Relaxed structures from a DFT study of interstitial H in amorphous InGaZnO4 of low density (5.53 g/cm³)

They can include metastable forms and reference structures, such as a clean host or a free molecule. Learned potentials proposed many of the starting structures, and made any amorphous part.

A periodic cell (Ga24HIn24O96Zn24, charge +1), relaxed in HSE06:
169
Lattice="13.1141 0 0 0 13.1141 0 0 0 13.1141" pbc="T T T"
Zn 6.397 7.557 0.014
Ga 7.269 3.425 0.058
O 11.983 0.57 0.447
O 5.497 2.995 0.36
In 9.46 6.252 0.508
Zn 0.554 10.256 0.537
O 11.747 10.46 0.519
O 7.882 1.712 0.604
O 11.429 5.663 0.615
O 2.149 2.271 0.711
O 3.52 5.348 0.662
Zn 1.953 4.154 0.884
O 6.477 9.33 0.922
O 6.095 12.297 0.912
O 3.711 8.301 1.017
Ga 4.703 9.919 1.029
O 8.123 4.67 1.113
In 7.698 11.048 1.053
O 2.194 12.335 1.262
O 6.088 6.599 1.724
Ga 4.267 6.703 1.667
In 10.692 9.139 1.747
Ga 2.567 0.915 1.849
O 9.783 0.446 1.914
Zn 4.723 3.02 2.144
O 12.414 7.754 2.091
Ga 11.592 0.701 2.24
O 4.389 1.044 2.162
O 9.34 7.532 2.218
O 9.316 10.543 2.158
O 1.282 9.831 2.276
Ga 8.368 1.51 2.389
Zn 12.273 5.7 2.36
O 0.871 4.638 2.5
O 4.239 10.814 2.582
Ga 2.435 11.188 2.701
O 11.732 2.449 2.9
Ga 7.599 4.506 2.946
In 7.312 7.753 3.009
In 5.469 12.584 2.961
O 8.878 3.09 3.241
O 1.583 1.285 3.319
Zn 0.465 2.786 3.345
O 3.38 6.535 3.291
Ga 0.183 8.865 3.307
O 6.947 11.165 3.301
O 6.048 3.719 3.369
O 7.126 0.804 3.531
O 3.348 3.654 3.547
O 12.329 12.781 3.518
Ga 2.282 5.109 3.632
Ga 10.556 3.425 3.896
O 11.173 5.184 3.89
Zn 9.813 6.601 3.894
O 5.522 8.287 3.95
O 11.715 9.784 3.923
O 7.991 5.949 3.956
Zn 8.764 10.87 3.978
O 2.055 11.646 4.407
O 8.063 9.055 4.571
Ga 11.558 11.546 4.599
Ga 4.451 7.069 4.698
In 6.065 10.065 4.814
O 0.443 8.074 4.929
In 0.918 0.203 4.972
In 4.788 3.626 5.077
O 9.869 11.787 5.231
Ga 6.821 1.108 5.295
O 1.688 5.501 5.314
O 0.291 2.219 5.433
O 4.983 11.809 5.35
O 5.013 1.603 5.464
O 10.382 7.283 5.639
O 10.477 3.365 5.748
O 5.114 5.639 5.663
Zn 11.776 8.683 5.651
O 3.392 8.061 5.798
Ga 1.737 7.278 5.943
Zn 3.106 11.603 5.973
O 12.719 11.95 5.988
O 7.267 2.69 6.157
Zn 1.347 3.735 6.173
Zn 8.765 8.388 6.22
In 11.023 5.412 6.394
O 7.38 12.894 6.482
Zn 3.594 1.308 6.786
O 3.111 3.26 6.789
O 2.129 0.118 6.857
O 6.064 9.704 6.892
In 12.008 2.221 6.962
O 12.687 4.291 7.059
In 9.245 12.287 7.24
In 8.935 2.958 7.273
Zn 4.349 8.861 7.299
O 11.982 9.395 7.391
In 5.705 11.923 7.432
In 5.919 5.983 7.516
O 7.683 7.241 7.463
O 9.005 9.946 7.506
O 10.184 1.334 7.553
O 3.582 10.615 7.604
Ga 12.592 11.127 7.606
Zn 6.119 2.159 7.719
O 1.503 7.224 7.732
O 9.498 4.899 7.778
H 12.106 7.706 7.751
O 11.867 6.791 8.043
Zn 0.404 5.687 8.102
O 4.988 0.676 8.177
O 5.392 3.995 8.205
O 11.005 11.777 8.362
O 12.655 1.194 8.641
O 4.613 7.319 8.555
In 7.317 9.48 8.588
Ga 8.643 6.206 8.713
Zn 10.519 9.849 8.841
O 0.81 11.36 8.846
In 3.386 3.749 8.863
O 7.571 2.681 8.97
In 1.417 0.412 9.135
Ga 2.594 10.786 9.111
O 1.599 4.731 9.232
Zn 2.698 7.447 9.193
O 6.469 11.244 9.245
O 8.744 13.05 9.332
O 6.992 5.686 9.449
In 10.844 0.451 9.582
O 2.896 1.937 9.695
O 9.666 7.076 9.911
Zn 11.586 7.35 9.947
Ga 6.397 4.016 9.985
O 3.032 12.277 10.024
Zn 4.598 0.4 10.126
O 2.376 9.228 10.087
Zn 5.712 7.131 10.233
O 7.037 8.444 10.283
O 11.878 9.276 10.342
Ga 8.037 1.58 10.414
O 9.216 9.858 10.48
O 4.608 4.354 10.649
Zn 7.735 11.905 10.605
Zn 0.535 9.841 10.782
Ga 1.159 5.37 10.887
O 2.577 6.616 11.035
O 6.564 0.582 11.056
O 9.752 1.586 11.145
O 12.711 6.238 11.077
Ga 8.702 8.155 11.082
O 0.779 0.903 11.175
O 11.349 12.379 11.309
O 7.423 3.352 11.365
In 2.371 2.069 11.768
Ga 3.847 5.423 11.946
O 4.909 7.032 11.948
In 10.676 10.409 11.857
O 1.976 4.181 11.996
O 3.895 0.613 12.063
In 2.991 8.476 12.14
O 0.929 11.369 12.07
Zn 2.891 11.991 12.239
Ga 12.928 12.864 12.19
O 8.06 7.023 12.367
O 8.775 11.749 12.443
O 0.884 8.6 12.521
O 3.87 10.348 12.545
O 10.468 8.218 12.737
In 9.89 0.417 12.854
In 12.398 7.341 12.879
In 5.73 0.927 13.031

A periodic cell (Ga24HIn24O96Zn24, charge +1), relaxed in r2SCAN:
169
Lattice="13.1141 0 0 0 13.1141 0 0 0 13.1141" pbc="T T T"
Ga 7.232 3.434 0.049
Zn 6.451 7.515 0.003
O 5.454 3.04 0.345
O 11.944 0.537 0.452
In 9.447 6.232 0.509
O 11.766 10.31 0.513
O 7.826 1.695 0.607
O 11.44 5.736 0.62
Zn 0.581 10.215 0.641
O 2.069 2.272 0.725
O 3.526 5.348 0.671
Zn 1.943 4.171 0.893
O 5.988 12.22 0.901
O 6.512 9.266 1.005
O 8.133 4.641 1.106
O 3.741 8.301 1.054
Ga 4.727 9.926 1.072
In 7.657 11.062 1.099
O 2.206 12.29 1.3
O 6.114 6.541 1.707
Ga 4.291 6.691 1.685
Ga 2.564 0.903 1.822
O 9.754 0.484 1.937
In 10.751 9.209 1.975
O 4.403 1.071 2.083
Zn 4.682 3.084 2.127
O 9.34 10.647 2.147
Ga 11.579 0.705 2.249
O 9.369 7.584 2.174
O 12.412 7.76 2.219
Ga 8.33 1.544 2.409
Zn 12.292 5.767 2.381
O 1.265 9.775 2.383
O 0.859 4.651 2.501
O 4.236 10.777 2.651
O 11.739 2.472 2.846
Ga 2.424 11.142 2.753
Ga 7.575 4.552 2.934
In 7.318 7.817 2.937
In 5.405 12.599 3.006
O 8.85 3.117 3.25
O 1.62 1.291 3.309
Zn 0.478 2.785 3.317
O 3.38 6.535 3.3
O 6.934 11.198 3.285
O 6.038 3.729 3.354
O 7.087 0.811 3.525
O 3.342 3.654 3.535
Ga 0.128 8.876 3.493
O 12.332 12.778 3.504
Ga 2.273 5.11 3.64
Ga 10.554 3.429 3.854
O 11.172 5.189 3.897
O 8.007 6.006 3.913
Zn 9.837 6.653 3.883
O 5.515 8.29 3.901
O 11.684 9.86 3.866
Zn 8.743 10.944 3.982
O 8.059 9.108 4.526
O 2.016 11.61 4.453
Ga 11.53 11.553 4.61
Ga 4.472 7.073 4.691
In 6.038 10.068 4.792
In 0.911 0.211 4.943
In 4.796 3.619 5.087
O 0.429 8.117 5.129
O 9.835 11.897 5.202
Ga 6.737 1.111 5.283
O 4.918 1.546 5.349
O 1.684 5.491 5.329
O 4.951 11.825 5.318
O 0.272 2.204 5.369
O 10.354 7.293 5.634
O 10.445 3.298 5.703
O 5.122 5.645 5.661
O 3.426 8.073 5.807
Ga 1.794 7.248 5.994
Zn 3.084 11.609 5.998
O 12.644 12.083 6.005
O 7.13 2.721 6.138
Zn 1.333 3.69 6.164
Zn 8.809 8.433 6.153
In 11.018 5.335 6.354
Zn 11.985 8.174 6.357
O 7.315 12.94 6.497
Zn 3.576 1.294 6.742
O 3.114 3.249 6.762
O 2.104 0.123 6.875
In 11.978 2.148 6.913
O 6.031 9.732 6.878
O 12.707 4.163 7.046
In 8.865 2.949 7.204
In 9.199 12.36 7.214
Zn 4.335 8.878 7.327
O 8.931 10.034 7.412
In 5.668 11.909 7.447
In 5.907 6.02 7.521
O 7.671 7.33 7.453
O 10.117 1.334 7.556
O 11.986 9.586 7.585
O 3.574 10.642 7.623
Ga 12.57 11.329 7.644
O 9.401 4.888 7.68
Zn 6.075 2.152 7.754
O 11.923 6.678 7.755
O 1.588 7.167 7.786
Zn 0.411 5.627 8.041
O 4.946 0.677 8.175
O 5.378 4.015 8.193
O 10.938 11.866 8.382
O 12.622 1.143 8.619
Ga 8.641 6.225 8.644
O 4.676 7.389 8.611
In 7.306 9.435 8.564
Zn 10.394 9.951 8.745
In 3.377 3.755 8.85
O 0.813 11.423 8.876
O 7.539 2.692 8.957
In 1.419 0.436 9.137
H 12.465 9.188 9.078
Ga 2.589 10.807 9.145
O 1.565 4.676 9.229
Zn 2.752 7.462 9.234
O 6.434 11.198 9.263
O 7.001 5.712 9.433
O 8.668 13.092 9.371
In 10.795 0.49 9.615
Zn 11.673 7.096 9.63
O 2.91 1.934 9.713
O 9.751 7.032 9.8
Ga 6.392 4.039 9.971
O 12.276 8.989 10.041
O 2.437 9.244 10.127
O 3.041 12.281 10.079
Zn 4.565 0.443 10.152
Zn 5.829 7.185 10.279
O 7.199 8.464 10.336
Ga 7.993 1.598 10.418
O 9.409 9.837 10.4
O 4.61 4.35 10.648
Zn 7.614 11.958 10.604
Ga 1.157 5.365 10.871
Zn 0.635 9.812 10.942
O 12.685 6.191 11.032
O 2.585 6.607 11.041
O 6.499 0.603 11.075
Ga 8.913 8.093 11.09
O 0.741 0.9 11.177
O 9.72 1.623 11.167
O 11.331 12.355 11.318
O 7.415 3.359 11.357
In 2.333 2.083 11.78
Ga 3.856 5.41 11.949
O 4.931 7.039 11.948
O 1.985 4.195 12.005
In 10.515 10.507 12
O 3.841 0.62 12.11
In 3.052 8.45 12.169
O 0.925 11.35 12.153
Ga 12.909 12.847 12.197
O 8.07 6.926 12.302
Zn 2.902 11.98 12.273
O 8.714 11.761 12.437
O 10.405 8.239 12.458
O 0.911 8.577 12.578
O 3.897 10.348 12.581
In 12.336 7.382 12.776
In 9.825 0.48 12.89
In 5.664 0.927 13.097

A periodic cell (Ga24HIn24O96Zn24, charge +1), relaxed in HSE06:
169
Lattice="13.1141 0 0 0 13.1141 0 0 0 13.1141" pbc="T T T"
Ga 7.279 3.424 0.06
O 11.905 0.535 0.44
O 5.52 2.993 0.395
In 9.433 6.237 0.527
O 11.735 10.328 0.528
O 7.922 1.711 0.603
O 3.555 5.335 0.649
O 11.421 5.751 0.601
Zn 0.547 10.199 0.642
O 2.095 2.267 0.719
Zn 1.964 4.165 0.88
O 6.466 9.321 0.926
O 6.055 12.306 0.913
O 3.71 8.276 1.037
O 8.135 4.649 1.13
Ga 4.685 9.896 1.06
In 7.644 11.057 1.078
O 2.19 12.306 1.295
O 6.124 6.599 1.702
Ga 4.302 6.681 1.666
Ga 2.552 0.905 1.836
O 9.752 0.44 1.963
In 10.742 9.194 1.966
O 4.377 1.051 2.131
O 9.298 10.59 2.124
Ga 11.569 0.694 2.247
Zn 4.72 3.026 2.174
O 9.363 7.571 2.191
O 12.399 7.762 2.226
Ga 8.347 1.518 2.421
Zn 12.296 5.765 2.356
O 1.251 9.786 2.388
O 0.875 4.652 2.487
O 4.223 10.794 2.609
Ga 2.413 11.153 2.739
O 11.721 2.457 2.852
Ga 7.596 4.52 2.962
In 7.331 7.773 2.993
In 5.421 12.588 2.977
O 1.591 1.297 3.306
Zn 0.456 2.788 3.305
O 8.859 3.093 3.261
O 3.413 6.513 3.288
O 6.922 11.187 3.289
O 6.037 3.75 3.39
O 7.077 0.819 3.526
Ga 0.114 8.879 3.488
O 12.328 12.779 3.502
O 3.343 3.651 3.555
Ga 2.282 5.11 3.628
O 11.672 9.865 3.847
Ga 10.558 3.429 3.867
O 11.179 5.176 3.863
O 8.023 5.979 3.931
Zn 9.856 6.631 3.894
O 5.532 8.292 3.923
Zn 8.746 10.926 3.96
O 2.036 11.643 4.435
O 8.059 9.096 4.538
Ga 11.531 11.551 4.6
Ga 4.476 7.072 4.686
In 6.052 10.071 4.802
In 0.905 0.213 4.939
In 4.774 3.638 5.101
O 0.428 8.125 5.123
O 9.836 11.88 5.194
Ga 6.755 1.118 5.287
O 1.686 5.497 5.31
O 4.962 11.817 5.337
O 4.953 1.593 5.416
O 0.261 2.195 5.383
O 10.456 3.329 5.718
O 5.118 5.652 5.675
O 10.359 7.266 5.654
O 3.423 8.069 5.789
Ga 1.793 7.252 5.976
Zn 3.085 11.622 5.996
O 12.659 12.056 5.987
Zn 1.334 3.689 6.15
O 7.19 2.702 6.153
Zn 8.807 8.416 6.167
In 11.015 5.331 6.397
Zn 11.995 8.164 6.37
O 7.326 12.929 6.488
Zn 3.572 1.306 6.766
O 3.107 3.259 6.779
O 2.103 0.132 6.863
In 11.99 2.162 6.932
O 6.032 9.73 6.879
O 12.715 4.163 7.053
In 8.887 2.954 7.232
In 9.209 12.37 7.193
Zn 4.327 8.884 7.308
O 8.928 10.023 7.424
In 5.678 11.918 7.437
O 10.135 1.344 7.544
In 5.893 6.02 7.533
O 7.659 7.3 7.452
O 11.978 9.585 7.59
O 3.561 10.638 7.624
Ga 12.565 11.32 7.628
Zn 6.086 2.165 7.74
O 9.416 4.88 7.726
O 11.939 6.668 7.761
O 1.599 7.169 7.765
Zn 0.435 5.627 8.033
O 4.961 0.677 8.179
O 5.37 4.02 8.202
O 10.934 11.878 8.353
O 12.616 1.155 8.636
O 4.668 7.393 8.603
In 7.3 9.446 8.555
Ga 8.624 6.221 8.659
Zn 10.389 9.971 8.755
In 3.38 3.742 8.859
O 0.806 11.433 8.855
O 7.537 2.706 8.968
In 1.398 0.431 9.15
H 12.454 9.174 9.07
Ga 2.574 10.806 9.135
O 1.601 4.703 9.23
Zn 2.742 7.462 9.233
O 6.439 11.206 9.244
O 6.988 5.71 9.439
O 8.678 13.11 9.352
In 10.793 0.482 9.612
Zn 11.663 7.083 9.63
O 2.884 1.932 9.711
O 9.743 7.032 9.801
Ga 6.393 4.041 9.981
O 12.276 8.973 10.029
Zn 4.538 0.437 10.135
O 2.419 9.247 10.123
O 3.013 12.278 10.074
Zn 5.83 7.21 10.267
O 7.222 8.463 10.308
Ga 8.007 1.613 10.414
O 9.424 9.845 10.424
Zn 7.616 11.984 10.581
O 4.612 4.338 10.659
Ga 1.163 5.352 10.874
Zn 0.619 9.812 10.94
O 12.69 6.172 11.022
O 6.519 0.615 11.071
O 2.579 6.607 11.053
Ga 8.929 8.102 11.09
O 0.743 0.89 11.191
O 9.729 1.613 11.16
O 11.339 12.341 11.287
O 7.419 3.366 11.367
In 2.323 2.073 11.781
Ga 3.873 5.433 11.934
O 4.932 7.056 11.934
O 1.971 4.176 11.999
In 10.498 10.537 12.021
O 3.848 0.624 12.092
In 3.017 8.449 12.164
O 0.895 11.347 12.159
Ga 12.885 12.846 12.193
O 8.086 6.956 12.315
Zn 2.874 11.985 12.278
O 8.722 11.785 12.447
O 10.414 8.252 12.461
O 0.88 8.565 12.573
O 3.848 10.338 12.582
In 12.313 7.369 12.737
In 9.791 0.513 12.909
In 5.673 0.938 13.053
Zn 6.456 7.556 13.104

A periodic cell (Ga24HIn24O96Zn24, charge +1), relaxed in r2SCAN:
169
Lattice="13.1141 0 0 0 13.1141 0 0 0 13.1141" pbc="T T T"
Ga 7.255 3.44 0.041
Zn 6.484 7.471 0.014
O 5.465 3.057 0.3
O 11.477 6.026 0.448
In 9.418 6.3 0.39
O 11.79 9.863 0.394
O 11.986 0.423 0.516
O 7.811 1.695 0.621
Zn 0.6 10.067 0.607
O 2.226 2.326 0.717
O 3.508 5.314 0.662
Zn 1.847 4.204 0.826
O 6.044 12.202 0.902
O 6.556 9.231 1.021
O 8.165 4.655 1.087
O 3.753 8.31 1.064
Ga 4.774 9.917 1.069
In 7.72 11.028 1.113
O 2.272 12.336 1.288
O 6.079 6.513 1.715
Ga 4.255 6.683 1.683
Ga 2.611 0.943 1.842
O 9.766 0.49 1.937
O 4.451 1.086 2.098
Zn 4.649 3.131 2.056
O 9.314 7.559 2.131
In 10.745 9.147 2.053
Zn 12.288 5.838 2.237
O 9.425 10.678 2.179
Ga 11.584 0.69 2.292
Ga 8.331 1.54 2.405
O 1.239 9.821 2.398
O 0.834 4.664 2.479
O 12.333 7.759 2.504
O 4.256 10.772 2.641
Ga 2.446 11.163 2.723
O 11.746 2.468 2.829
Ga 7.574 4.55 2.904
In 7.297 7.792 2.936
In 5.444 12.588 2.983
O 8.845 3.113 3.248
O 1.59 1.284 3.289
Zn 0.473 2.794 3.319
O 6.029 3.716 3.301
O 3.348 6.531 3.309
O 6.962 11.178 3.286
O 7.114 0.79 3.542
O 3.315 3.661 3.538
Ga 2.232 5.108 3.643
Ga 0.125 8.958 3.56
O 12.313 12.818 3.608
Ga 10.556 3.434 3.824
O 11.185 5.179 3.803
Zn 9.84 6.61 3.813
O 7.996 5.989 3.914
O 5.502 8.267 3.927
O 11.656 9.89 3.975
Zn 8.77 10.945 4.002
O 2.056 11.641 4.429
O 8.062 9.099 4.502
Ga 4.481 7.019 4.692
Ga 11.529 11.576 4.701
In 6.051 10.053 4.79
In 0.926 0.205 4.967
In 4.806 3.575 5.039
O 0.459 8.29 5.224
O 9.825 11.93 5.242
Ga 6.762 1.101 5.294
O 1.615 5.518 5.35
O 4.97 11.808 5.324
O 4.936 1.53 5.396
O 0.29 2.207 5.39
O 5.138 5.583 5.638
O 10.321 7.264 5.586
O 10.487 3.309 5.686
Ga 1.756 7.269 5.948
O 3.442 7.944 5.88
Zn 3.098 11.6 5.993
O 7.161 2.714 6.141
Zn 8.76 8.39 6.128
O 12.721 11.973 6.073
Zn 1.331 3.694 6.213
Zn 11.858 8.265 6.233
In 11.043 5.326 6.314
O 7.325 12.943 6.526
Zn 3.581 1.307 6.801
O 3.117 3.263 6.768
O 2.123 0.104 6.89
In 11.995 2.113 6.93
O 6.039 9.703 6.879
O 12.716 4.123 7.145
In 8.898 2.941 7.205
In 9.211 12.343 7.248
O 7.639 7.287 7.401
Zn 4.362 8.832 7.356
O 8.979 9.989 7.382
In 5.667 11.907 7.43
O 10.144 1.316 7.55
In 5.923 5.959 7.495
O 3.57 10.592 7.602
O 9.457 4.881 7.684
O 11.972 6.705 7.652
O 12.068 9.419 7.73
Ga 12.607 11.196 7.711
Zn 6.112 2.11 7.761
O 1.468 7.551 7.799
H 0.779 8.234 7.914
O 4.947 0.669 8.217
O 5.413 3.968 8.217
Zn 0.248 5.573 8.232
O 10.98 11.804 8.391
O 12.645 1.114 8.645
Ga 8.663 6.235 8.592
O 4.614 7.272 8.59
In 7.341 9.47 8.555
In 3.404 3.787 8.848
Zn 10.41 9.914 8.793
O 7.587 2.64 8.957
O 0.832 11.339 8.968
O 1.849 5.169 9.138
In 1.446 0.403 9.158
Ga 2.647 10.765 9.158
O 6.436 11.233 9.248
Zn 2.766 7.308 9.309
O 7.042 5.679 9.402
Zn 11.664 7.553 9.39
O 8.73 13.045 9.361
In 10.846 0.44 9.634
O 9.72 7.246 9.643
O 2.742 2.046 9.677
Ga 6.437 4.009 9.97
O 3.095 12.27 10.043
O 2.428 9.186 10.098
Zn 4.75 0.226 10.195
Zn 5.811 7.096 10.252
O 7.062 8.48 10.295
O 9.172 9.976 10.313
Ga 8.026 1.533 10.422
O 11.96 9.128 10.599
Zn 7.798 11.789 10.576
O 4.631 4.375 10.658
O 12.714 6.352 10.67
Zn 0.602 9.873 10.828
Ga 1.152 5.468 10.898
Ga 8.743 8.095 11.025
O 6.572 0.517 11.097
O 0.785 0.833 11.214
O 9.749 1.558 11.184
O 2.622 6.6 11.185
O 7.437 3.306 11.349
O 11.359 12.314 11.359
In 2.358 2.077 11.765
In 10.547 10.392 11.873
O 1.721 4.138 11.968
Ga 3.955 5.452 11.982
O 4.965 7.065 11.957
O 3.893 0.609 12.066
O 7.942 6.732 12.135
In 3.052 8.49 12.175
O 0.958 11.304 12.201
Ga 12.953 12.791 12.234
In 12.16 7.668 12.369
O 10.029 8.261 12.413
Zn 2.916 11.994 12.352
O 0.965 8.529 12.524
O 8.791 11.696 12.472
O 3.947 10.363 12.58
In 9.884 0.395 12.896
In 5.705 0.922 13.097

A periodic cell (Ga24HIn24O96Zn24, charge +1), relaxed in HSE06:
169
Lattice="13.1141 0 0 0 13.1141 0 0 0 13.1141" pbc="T T T"
Ga 7.323 3.416 0.04
Zn 6.491 7.511 0.006
O 5.554 2.986 0.347
O 11.47 6.029 0.399
In 9.42 6.317 0.393
O 11.759 9.954 0.425
O 11.95 0.438 0.503
O 7.933 1.694 0.596
O 3.551 5.287 0.637
Zn 0.566 10.06 0.619
O 2.268 2.315 0.714
Zn 1.872 4.189 0.813
O 6.112 12.284 0.915
O 6.526 9.271 0.99
O 8.179 4.665 1.086
O 3.73 8.269 1.053
Ga 4.736 9.868 1.081
In 7.714 11.029 1.1
O 2.257 12.347 1.3
O 6.094 6.553 1.704
Ga 4.272 6.656 1.671
Ga 2.594 0.945 1.868
O 9.768 0.439 1.972
In 10.737 9.147 2.033
Zn 4.691 3.064 2.09
O 9.311 7.558 2.131
O 4.416 1.067 2.168
Zn 12.292 5.84 2.189
O 9.374 10.623 2.183
Ga 11.578 0.674 2.294
Ga 8.357 1.519 2.409
O 1.239 9.821 2.408
O 0.852 4.662 2.461
O 12.324 7.766 2.475
O 4.248 10.784 2.617
Ga 2.437 11.17 2.726
O 11.723 2.445 2.848
Ga 7.59 4.536 2.905
In 7.307 7.771 2.966
In 5.459 12.586 2.954
O 8.848 3.101 3.244
O 1.548 1.293 3.289
Zn 0.442 2.804 3.311
O 6.026 3.752 3.32
O 3.378 6.495 3.297
O 6.942 11.181 3.305
O 7.101 0.815 3.532
Ga 0.111 8.949 3.545
O 3.314 3.648 3.558
Ga 2.238 5.097 3.633
O 12.312 12.808 3.61
O 11.183 5.174 3.716
Ga 10.553 3.449 3.825
Zn 9.857 6.594 3.812
O 8.008 5.977 3.908
O 5.506 8.265 3.931
O 11.649 9.885 3.956
Zn 8.76 10.925 4.003
O 2.071 11.677 4.421
O 8.041 9.086 4.514
Ga 4.482 7.015 4.687
Ga 11.533 11.563 4.695
In 6.037 10.053 4.791
In 0.912 0.208 4.967
In 4.792 3.599 5.041
O 0.449 8.268 5.205
O 9.831 11.908 5.241
Ga 6.785 1.127 5.287
O 1.611 5.51 5.33
O 0.276 2.203 5.415
O 4.966 11.799 5.356
O 4.976 1.588 5.467
O 10.322 7.234 5.6
O 10.494 3.371 5.692
O 5.133 5.589 5.654
Ga 1.744 7.253 5.937
O 3.425 7.93 5.855
Zn 3.085 11.611 6.006
O 7.22 2.716 6.144
Zn 8.747 8.362 6.132
O 12.732 11.937 6.061
Zn 1.323 3.701 6.22
Zn 11.866 8.255 6.234
In 11.032 5.332 6.38
O 7.338 12.951 6.505
Zn 3.571 1.32 6.823
O 3.102 3.272 6.799
O 2.113 0.117 6.886
O 6.016 9.689 6.869
In 12.005 2.13 6.957
In 8.916 2.959 7.228
O 12.715 4.122 7.187
In 9.22 12.376 7.223
Zn 4.33 8.83 7.335
O 7.628 7.246 7.396
O 8.951 9.979 7.377
In 5.684 11.927 7.41
O 10.157 1.339 7.529
In 5.907 5.956 7.511
O 11.999 6.709 7.648
O 3.53 10.569 7.601
Zn 6.115 2.13 7.734
O 12.028 9.419 7.736
Ga 12.594 11.185 7.706
O 9.474 4.877 7.753
O 1.483 7.539 7.787
H 0.796 8.212 7.91
O 4.96 0.671 8.212
O 5.404 3.976 8.233
Zn 0.229 5.553 8.305
O 10.969 11.822 8.359
In 7.311 9.477 8.522
Ga 8.647 6.239 8.619
O 4.61 7.276 8.588
O 12.639 1.112 8.66
Zn 10.367 9.95 8.777
In 3.403 3.774 8.866
O 7.581 2.649 8.956
O 0.813 11.335 8.963
In 1.432 0.397 9.172
O 1.877 5.173 9.158
Ga 2.625 10.757 9.156
O 6.446 11.242 9.214
Zn 2.76 7.295 9.32
O 8.743 13.058 9.332
O 7.031 5.68 9.416
Zn 11.664 7.589 9.362
In 10.85 0.431 9.637
O 9.721 7.269 9.63
O 2.73 2.043 9.688
Ga 6.439 4.008 9.976
O 3.072 12.268 10.023
O 2.41 9.182 10.11
Zn 4.731 0.221 10.175
Zn 5.824 7.132 10.239
O 7.097 8.491 10.259
O 9.187 10.003 10.34
Ga 8.039 1.536 10.402
Zn 7.825 11.788 10.547
O 12.741 6.333 10.616
O 11.966 9.119 10.613
O 4.638 4.361 10.678
Zn 0.59 9.898 10.84
Ga 1.167 5.446 10.913
Ga 8.771 8.126 11.02
O 6.588 0.519 11.073
O 0.79 0.821 11.227
O 9.754 1.542 11.171
O 2.622 6.591 11.215
O 7.447 3.304 11.346
O 11.374 12.306 11.329
In 2.349 2.059 11.771
O 4.977 7.093 11.94
In 10.558 10.415 11.888
O 1.652 4.095 11.976
Ga 3.998 5.484 11.972
O 3.905 0.6 12.053
O 7.966 6.785 12.143
In 3.009 8.491 12.183
O 0.944 11.311 12.219
Ga 12.931 12.794 12.238
In 12.154 7.641 12.31
O 10.061 8.277 12.411
Zn 2.903 11.996 12.386
O 0.93 8.518 12.537
O 8.805 11.715 12.486
O 3.91 10.345 12.605
In 9.846 0.428 12.916
In 5.736 0.92 13.036
